Relaxed surfaces of Nb5GeB2 (I4/mcm)

Miller indices refer to the conventional cell with roughly a = 6.3 Å, c = 11.7 Å. A slab's termination, or an adsorbate's site, needn't be the most stable one. Unless it was free, the lattice is the bulk crystal's, which may come from another functional.

A (001) slab (8 B, 4 Ge and 20 Nb atoms), relaxed in r2SCAN with the first 16 atoms held:
32
Lattice="6.2783 0 0 0 6.2783 0 0 0 25.1504" pbc="T T F"
Nb 0 0 10.316
B 2.423 0.716 10.316
B 5.562 2.423 10.316
Nb 3.139 3.139 10.316
B 0.716 3.855 10.316
B 3.855 5.562 10.316
Nb 4.196 1.056 11.907
Nb 1.056 2.083 11.907
Nb 5.222 4.196 11.907
Nb 2.083 5.222 11.907
Ge 0 0 13.243
Ge 3.139 3.139 13.243
Nb 2.083 1.056 14.579
Nb 5.222 2.083 14.579
Nb 1.056 4.196 14.579
Nb 4.196 5.222 14.579
Ge 0 0 7.478
Ge 3.139 3.139 7.478
Nb 4.253 1.114 8.742
Nb 1.114 2.025 8.742
Nb 5.164 4.253 8.742
Nb 2.025 5.164 8.742
Nb 0 0 16.19
B 3.836 0.697 16.182
B 0.697 2.442 16.182
Nb 3.139 3.139 16.19
B 5.582 3.836 16.182
B 2.442 5.582 16.182
Nb 2.045 1.094 17.703
Nb 5.185 2.045 17.703
Nb 1.094 4.233 17.703
Nb 4.233 5.185 17.703

A (001) slab (8 B, 4 Ge and 20 Nb atoms), relaxed in r2SCAN:
32
Lattice="6.2783 0 0 0 6.2783 0 0 0 26.4859" pbc="T T F"
Ge 0 0 7.503
Nb 2.04 1.124 8.779
Nb 5.154 2.04 8.779
Nb 1.124 4.238 8.779
Nb 4.238 5.154 8.779
Nb 0 0 10.325
B 3.845 0.687 10.295
B 0.687 2.433 10.295
Nb 3.139 3.139 10.311
B 5.592 3.845 10.295
B 2.433 5.592 10.295
Nb 2.081 1.075 11.89
Nb 5.203 2.081 11.89
Nb 1.075 4.198 11.89
Nb 4.198 5.203 11.89
Ge 0 0 13.223
Ge 3.139 3.139 13.263
Nb 4.214 1.059 14.596
Nb 1.059 2.064 14.596
Nb 5.22 4.214 14.596
Nb 2.064 5.22 14.596
Nb 0 0 16.175
B 2.453 0.706 16.191
B 5.572 2.453 16.191
Nb 3.139 3.139 16.161
B 0.706 3.826 16.191
B 3.826 5.572 16.191
Nb 4.263 1.099 17.707
Nb 1.099 2.015 17.707
Nb 5.179 4.263 17.707
Nb 2.015 5.179 17.707
Ge 3.139 3.139 18.983

A (112) slab (12 B, 6 Ge and 30 Nb atoms), relaxed in r2SCAN with the first 19 atoms held:
48
Lattice="7.3461 0 0 0 8.8788 0 0 0 24.9673" pbc="T T F"
Nb 4.589 5.165 10.503
Nb 4.589 8.153 10.503
Nb 0.274 6.659 10.927
Nb 1.98 0 11.31
Nb 1.98 4.439 11.31
Nb 3.687 2.22 11.694
Nb 6.718 0.726 12.117
Nb 6.718 3.714 12.117
B 1.251 2.22 12.272
Nb 2.809 6.659 12.85
Ge 4.312 0 13.079
Ge 4.312 4.439 13.079
B 0.639 5.647 13.079
B 0.639 7.672 13.079
Nb 5.815 6.659 13.308
B 0.027 2.22 13.886
Nb 1.907 0.726 14.04
Nb 1.907 3.714 14.04
Nb 4.938 2.22 14.464
Nb 3.099 2.22 7.604
Nb 4.62 0.095 7.822
Nb 4.62 4.345 7.822
Nb 6.186 6.659 8.474
Nb 2.112 5.066 8.608
Nb 2.112 8.253 8.608
B 3.836 6.659 8.805
Ge 7.028 0.074 9.444
Ge 7.028 4.365 9.444
Nb 5.481 2.22 9.516
B 3.381 1.107 9.604
B 3.381 3.333 9.604
Nb 1.242 2.22 9.811
B 2.711 6.659 10.328
Nb 6.65 4.442 14.836
Nb 6.65 8.876 14.836
Nb 1.056 6.659 15.303
Nb 4.032 5.087 15.731
B 5.961 6.659 15.689
Nb 4.032 8.231 15.731
Nb 0.128 2.22 16.251
B 5.32 1.246 16.572
Nb 3.13 2.22 16.625
B 5.32 3.193 16.572
Ge 1.589 0.01 16.708
Ge 1.589 4.43 16.708
B 4.884 6.659 17.116
Nb 6.437 5.109 17.395
Nb 6.437 8.209 17.395

A (102) slab (20 B, 10 Ge and 50 Nb atoms), relaxed in r2SCAN:
80
Lattice="6.2783 0 0 0 17.1667 0 0 0 24.3187" pbc="T T F"
B 3.856 0.417 7.583
Nb 1.872 6.723 7.597
B 2.422 9.001 7.583
Nb 4.407 15.307 7.597
Ge 3.125 4.332 7.732
Ge 3.153 12.916 7.732
Nb 4.995 2.392 7.751
Nb 6.223 8.575 7.806
Nb 1.283 10.975 7.751
Nb 0.056 17.158 7.806
Nb 5.182 6.093 8.175
Nb 1.096 14.676 8.175
B 3.747 8.07 8.356
B 2.531 16.653 8.356
Nb 2.227 1.825 8.457
Nb 4.051 10.409 8.457
Nb 1.048 4.452 9.567
B 0.645 6.849 9.573
Nb 5.23 13.036 9.567
B 5.633 15.433 9.573
Nb 4.274 0.306 9.854
Nb 2.004 8.89 9.854
Ge 0.053 2.015 10.017
Nb 3.099 6.279 9.996
Ge 6.225 10.598 10.017
Nb 3.18 14.862 9.996
Nb 4.19 3.633 10.22
Nb 2.088 12.216 10.22
B 5.533 5.772 10.487
Nb 5.153 8.167 10.452
B 0.745 14.356 10.487
Nb 1.125 16.75 10.452
Nb 2.106 2.135 11.727
B 2.422 4.511 11.672
Nb 4.172 10.718 11.727
B 3.856 13.095 11.672
Nb 1.018 6.606 11.91
Nb 5.26 15.19 11.91
Nb 0 3.991 12.159
Ge 3.119 8.283 12.159
Nb 0 12.574 12.159
Ge 3.159 16.866 12.159
Nb 5.26 1.376 12.409
Nb 1.018 9.959 12.409
B 3.856 3.471 12.647
Nb 4.172 5.847 12.591
B 2.422 12.054 12.647
Nb 2.106 14.431 12.591
B 0.745 2.21 13.832
B 5.533 10.793 13.832
Nb 5.153 8.399 13.866
Nb 1.125 16.982 13.866
Nb 2.088 4.349 14.099
Nb 4.19 12.933 14.099
Nb 3.18 1.703 14.323
Ge 6.225 5.968 14.301
Nb 3.099 10.287 14.323
Ge 0.053 14.551 14.301
Nb 2.004 7.676 14.464
Nb 4.274 16.259 14.464
B 5.633 1.133 14.745
B 0.645 9.716 14.745
Nb 5.23 3.53 14.751
Nb 1.048 12.113 14.751
Nb 4.051 6.157 15.861
Nb 2.227 14.74 15.861
B 3.747 8.496 15.963
B 2.531 17.079 15.963
Nb 1.096 1.889 16.144
Nb 5.182 10.473 16.144
Nb 6.223 7.991 16.513
Nb 0.056 16.574 16.513
Ge 3.153 3.65 16.587
Nb 1.283 5.591 16.568
Ge 3.125 12.233 16.587
Nb 4.995 14.174 16.568
Nb 4.407 1.259 16.721
B 2.422 7.565 16.735
Nb 1.872 9.842 16.721
B 3.856 16.148 16.735

A (103) slab (16 B, 8 Ge and 40 Nb atoms), relaxed in r2SCAN with the first 23 atoms held:
64
Lattice="6.2783 0 0 -3.1391 11.088 0 0 0 28.0013" pbc="T T F"
Nb 4.196 6.122 11.784
B 0.716 2.905 11.911
Nb 1.056 5.25 12.326
Ge 0 7.724 12.361
Nb 1.056 10.198 12.396
B 3.855 1.455 12.812
Nb -2.083 9.326 12.938
Nb 0 0.847 13.19
Nb 5.222 3.455 13.441
B 2.423 0.239 13.568
Nb 2.083 2.584 13.983
Ge 3.139 5.058 14.018
Nb 2.083 7.532 14.053
B 2.423 9.877 14.469
Nb -1.056 6.66 14.595
Nb 0 9.269 14.847
Nb 4.196 0.789 15.098
B -2.423 8.661 15.225
Nb -2.083 11.006 15.64
Ge 0 2.392 15.675
Nb 1.056 4.866 15.71
B 0.716 7.211 16.126
Nb 4.196 3.994 16.252
Ge 0.047 4.769 7.444
Nb -1.21 7.093 7.584
Nb 2.088 6.383 8.038
B -0.684 9.327 8.02
Nb 3.127 8.85 8.167
Nb 1.31 0.142 8.544
B 0.642 8.262 8.597
Ge 3.204 2.001 8.946
Nb 4.252 4.474 9.111
Nb 0.947 10.527 9.149
Nb 1.146 3.629 9.583
B 3.838 6.823 9.551
Nb -0.003 6.2 9.895
B 2.435 5.596 10.245
Nb -1.104 8.765 10.223
Nb 2.064 7.94 10.687
Ge 3.123 10.401 10.703
Nb 5.191 1.749 10.774
B -0.682 4.095 11.13
Nb 2.082 0.884 11.23
Nb 3.146 3.515 11.514
Nb 3.146 6.603 16.534
Nb 2.086 9.245 16.817
B -0.692 6.016 16.886
Nb -1.077 8.359 17.294
Ge -0.025 10.811 17.335
Nb 2.053 2.185 17.354
Nb 5.167 1.373 17.817
B 2.438 4.527 17.772
Nb 0 3.94 18.173
Nb 1.126 6.493 18.38
B 3.815 3.304 18.48
Nb 4.241 5.632 18.888
Nb -2.207 10.683 18.896
Ge 3.193 8.099 19.125
B 0.646 1.864 19.435
Nb 1.307 9.973 19.47
Nb 3.13 1.327 19.888
B 5.581 0.807 20.016
Nb 2.065 3.745 19.961
Nb 5.072 3.034 20.413
